Relaxed structures: P4/nmm SnO(001) on R-3m SnSb2Te4(0001)

6 cells of SnO(001) on 5 of SnSb2Te4(0001), with [010] along [10-10]; the film is strained by −1.2% and −4.9% in the plane and +2.6% along its normal. The learned potential PET-MAD placed the film on the substrate, for up to three pairs of terminations. DFT then relaxed up to 6 Å on each side of the interface, with the rest of the substrate held and the rest of the film rigid, and the same atoms of each slab alone.

The interface (60 O, 20 Sb, 70 Sn and 40 Te atoms), relaxed in r2SCAN+rVV10:
190
Lattice="0 7.5049 0 -10.8323 -3.7524 0 0 0 64" pbc="T T F"
Te -8.664 -2.498 6.588
Te -10.831 1.255 6.588
Te -6.498 1.255 6.588
Te -2.165 1.255 6.588
Te -4.331 5.007 6.588
Sb -10.828 -3.746 8.253
Sb -8.662 0.007 8.253
Sb -4.329 0.007 8.253
Sb -6.495 3.759 8.253
Sb -2.162 3.759 8.253
Te -6.501 -1.249 10.236
Te -8.668 2.504 10.236
Te -4.335 2.504 10.236
Te -0.002 2.504 10.236
Te -2.168 6.256 10.236
Sn -8.666 -2.502 12.11
Sn -6.499 1.251 12.11
Sn -2.167 1.251 12.11
Sn -4.333 5.003 12.11
Sn 0 5.003 12.11
Te -8.666 0 13.99
Te -4.333 0 13.99
Te 0 0 13.99
Te -6.499 3.752 13.99
Te -2.167 3.752 13.99
Sb -6.499 -1.251 15.965
Sb -8.666 2.502 15.965
Sb -4.333 2.502 15.965
Sb 0 2.502 15.965
Sb -2.167 6.254 15.965
Te -8.666 -2.502 17.623
Te -6.499 1.251 17.623
Te -2.167 1.251 17.623
Te -4.333 5.003 17.623
Te 0 5.003 17.623
Te -8.666 0 20.699
Te -4.333 0 20.699
Te 0 0 20.699
Te -6.499 3.752 20.699
Te -2.167 3.752 20.699
Sb -6.499 -1.251 22.357
Sb -8.666 2.502 22.357
Sb -4.333 2.502 22.357
Sb 0 2.502 22.357
Sb -2.167 6.254 22.357
Te -8.666 -2.502 24.332
Te -6.499 1.251 24.332
Te -2.167 1.251 24.332
Te -4.333 5.003 24.332
Te 0 5.003 24.332
Sn -8.666 0 26.213
Sn -4.333 0 26.213
Sn 0 0 26.213
Sn -6.499 3.752 26.213
Sn -2.167 3.752 26.213
Te -6.502 -1.254 28.113
Te -8.666 2.498 28.112
Te -4.333 2.507 28.102
Te -0.002 2.507 28.102
Te -2.167 6.245 28.119
Sb -8.674 -2.483 30.088
Sb -6.502 1.269 30.088
Sb -2.171 1.265 30.095
Sb -4.339 5.029 30.077
Sb -0.004 5.03 30.077
Te -8.642 0.01 31.74
Te -6.529 3.763 31.739
Te -2.168 3.757 31.73
Te -4.319 0.021 31.759
Te -0.02 0.022 31.761
Sn -9.395 -1.879 35.199
Sn -5.783 -1.849 35.199
Sn -9.395 1.902 35.199
Sn -5.784 1.875 35.2
Sn -2.173 1.859 35.197
Sn -2.173 5.669 35.198
O -9.399 0.012 36.333
O -5.779 3.765 36.333
O -2.173 3.765 36.31
O -7.589 -1.864 36.437
O -5.788 0.013 36.373
O -2.172 0.012 36.392
O -7.589 1.889 36.437
O -3.978 1.88 36.437
O -0.368 1.88 36.436
O -9.39 3.764 36.373
O -3.978 5.649 36.436
O -0.368 5.649 36.436
Sn -7.601 0.012 37.581
Sn -3.984 0.012 37.599
Sn -0.362 0.012 37.599
Sn -7.577 3.765 37.581
Sn -3.971 3.764 37.56
Sn -0.375 3.764 37.56
Sn -9.394 -1.864 40.118
Sn -5.783 -1.864 40.118
Sn -9.394 1.888 40.118
Sn -5.783 1.888 40.118
Sn -2.172 1.888 40.118
Sn -2.172 5.641 40.118
O -7.589 -1.864 41.343
O -9.393 0.012 41.27
O -5.783 0.012 41.27
O -2.172 0.012 41.27
O -7.589 1.888 41.343
O -3.978 1.888 41.343
O -0.367 1.888 41.343
O -9.393 3.764 41.27
O -5.783 3.764 41.27
O -2.172 3.764 41.27
O -3.978 5.64 41.343
O -0.367 5.64 41.343
Sn -7.588 0.011 42.496
Sn -3.977 0.011 42.496
Sn -0.366 0.011 42.496
Sn -7.588 3.763 42.496
Sn -3.977 3.763 42.496
Sn -0.366 3.763 42.496
Sn -9.394 -1.864 45.015
Sn -5.783 -1.864 45.015
Sn -9.394 1.888 45.015
Sn -5.783 1.888 45.015
Sn -2.172 1.888 45.015
Sn -2.172 5.641 45.015
O -7.589 -1.864 46.239
O -9.393 0.012 46.167
O -5.783 0.012 46.167
O -2.172 0.012 46.167
O -7.589 1.888 46.239
O -3.978 1.888 46.239
O -0.367 1.888 46.239
O -9.393 3.764 46.167
O -5.783 3.764 46.167
O -2.172 3.764 46.167
O -3.978 5.64 46.239
O -0.367 5.64 46.239
Sn -7.588 0.011 47.394
Sn -3.977 0.011 47.394
Sn -0.366 0.011 47.394
Sn -7.588 3.763 47.394
Sn -3.977 3.763 47.394
Sn -0.366 3.763 47.394
Sn -9.394 -1.864 49.912
Sn -5.783 -1.864 49.912
Sn -9.394 1.888 49.912
Sn -5.783 1.888 49.912
Sn -2.172 1.888 49.912
Sn -2.172 5.641 49.912
O -7.589 -1.864 51.137
O -9.393 0.012 51.064
O -5.783 0.012 51.064
O -2.172 0.012 51.064
O -7.589 1.888 51.137
O -3.978 1.888 51.137
O -0.367 1.888 51.137
O -9.393 3.764 51.064
O -5.783 3.764 51.064
O -2.172 3.764 51.064
O -3.978 5.64 51.137
O -0.367 5.64 51.137
Sn -7.588 0.011 52.291
Sn -3.977 0.011 52.291
Sn -0.366 0.011 52.291
Sn -7.588 3.763 52.291
Sn -3.977 3.763 52.291
Sn -0.366 3.763 52.291
Sn -9.399 -1.861 54.941
Sn -5.788 -1.861 54.941
Sn -9.399 1.892 54.941
Sn -5.788 1.892 54.941
Sn -2.177 1.892 54.941
Sn -2.177 5.644 54.941
O -9.4 0.016 56.087
O -5.79 0.016 56.087
O -2.179 0.016 56.087
O -9.4 3.768 56.087
O -5.79 3.768 56.087
O -2.179 3.768 56.087
O -7.595 -1.861 56.169
O -7.595 1.892 56.169
O -3.984 1.892 56.169
O -0.373 1.892 56.169
O -3.984 5.644 56.169
O -0.373 5.644 56.169
Sn -7.594 0.014 57.33
Sn -3.984 0.014 57.33
Sn -0.373 0.014 57.33
Sn -7.594 3.766 57.33
Sn -3.984 3.766 57.33
Sn -0.373 3.766 57.33

The strained slab of P4/nmm SnO(001) alone (60 O and 60 Sn atoms), relaxed in r2SCAN+rVV10:
120
Lattice="0 7.5049 0 -10.8323 -3.7524 0 0 0 35.84" pbc="T T F"
Sn -9.394 -1.865 6.821
Sn -5.783 -1.865 6.821
Sn -9.394 1.887 6.821
Sn -5.783 1.887 6.822
Sn -2.172 1.888 6.821
Sn -2.173 5.64 6.821
O -9.394 0.011 7.974
O -5.783 0.011 7.974
O -2.172 0.011 7.974
O -9.395 3.764 7.974
O -5.783 3.764 7.974
O -2.172 3.764 7.974
O -7.589 -1.865 8.058
O -7.589 1.888 8.058
O -3.978 1.888 8.058
O -0.367 1.888 8.059
O -3.978 5.64 8.058
O -0.367 5.64 8.059
Sn -7.589 0.011 9.207
Sn -3.978 0.011 9.207
Sn -0.367 0.011 9.208
Sn -7.589 3.763 9.207
Sn -3.977 3.764 9.207
Sn -0.367 3.764 9.207
Sn -9.388 -1.868 11.88
Sn -5.777 -1.868 11.88
Sn -9.388 1.884 11.88
Sn -5.777 1.884 11.88
Sn -2.167 1.884 11.88
Sn -2.167 5.637 11.88
O -9.388 0.008 13.032
O -5.777 0.008 13.032
O -2.166 0.008 13.032
O -9.388 3.76 13.032
O -5.777 3.76 13.032
O -2.166 3.76 13.032
O -7.583 -1.869 13.104
O -7.583 1.884 13.104
O -3.972 1.884 13.104
O -0.362 1.884 13.104
O -3.972 5.636 13.104
O -0.362 5.636 13.104
Sn -7.582 0.006 14.258
Sn -3.972 0.006 14.258
Sn -0.361 0.006 14.258
Sn -7.582 3.759 14.258
Sn -3.972 3.759 14.258
Sn -0.361 3.759 14.258
Sn -9.388 -1.868 16.777
Sn -5.777 -1.868 16.777
Sn -9.388 1.884 16.777
Sn -5.777 1.884 16.777
Sn -2.167 1.884 16.777
Sn -2.167 5.637 16.777
O -9.388 0.008 17.929
O -5.777 0.008 17.929
O -2.166 0.008 17.929
O -9.388 3.76 17.929
O -5.777 3.76 17.929
O -2.166 3.76 17.929
O -7.583 -1.869 18.002
O -7.583 1.884 18.002
O -3.972 1.884 18.002
O -0.362 1.884 18.002
O -3.972 5.636 18.002
O -0.362 5.636 18.002
Sn -7.582 0.006 19.156
Sn -3.972 0.006 19.156
Sn -0.361 0.006 19.156
Sn -7.582 3.759 19.156
Sn -3.972 3.759 19.156
Sn -0.361 3.759 19.156
Sn -9.388 -1.868 21.674
Sn -5.777 -1.868 21.674
Sn -9.388 1.884 21.674
Sn -5.777 1.884 21.674
Sn -2.167 1.884 21.674
Sn -2.167 5.637 21.674
O -9.388 0.008 22.826
O -5.777 0.008 22.826
O -2.166 0.008 22.826
O -9.388 3.76 22.826
O -5.777 3.76 22.826
O -2.166 3.76 22.826
O -7.583 -1.869 22.899
O -7.583 1.884 22.899
O -3.972 1.884 22.899
O -0.362 1.884 22.899
O -3.972 5.636 22.899
O -0.362 5.636 22.899
Sn -7.582 0.006 24.053
Sn -3.972 0.006 24.053
Sn -0.361 0.006 24.053
Sn -7.582 3.759 24.053
Sn -3.972 3.759 24.053
Sn -0.361 3.759 24.053
Sn -9.394 -1.865 26.703
Sn -5.783 -1.865 26.703
Sn -9.394 1.888 26.703
Sn -5.783 1.888 26.703
Sn -2.172 1.888 26.703
Sn -2.172 5.64 26.703
O -9.395 0.012 27.849
O -5.784 0.012 27.849
O -2.173 0.012 27.849
O -9.395 3.764 27.849
O -5.784 3.764 27.849
O -2.173 3.764 27.849
O -7.589 -1.865 27.931
O -7.589 1.888 27.931
O -3.978 1.888 27.931
O -0.368 1.888 27.931
O -3.978 5.64 27.931
O -0.368 5.64 27.931
Sn -7.589 0.01 29.093
Sn -3.978 0.01 29.093
Sn -0.367 0.01 29.093
Sn -7.589 3.762 29.093
Sn -3.978 3.762 29.093
Sn -0.367 3.762 29.093
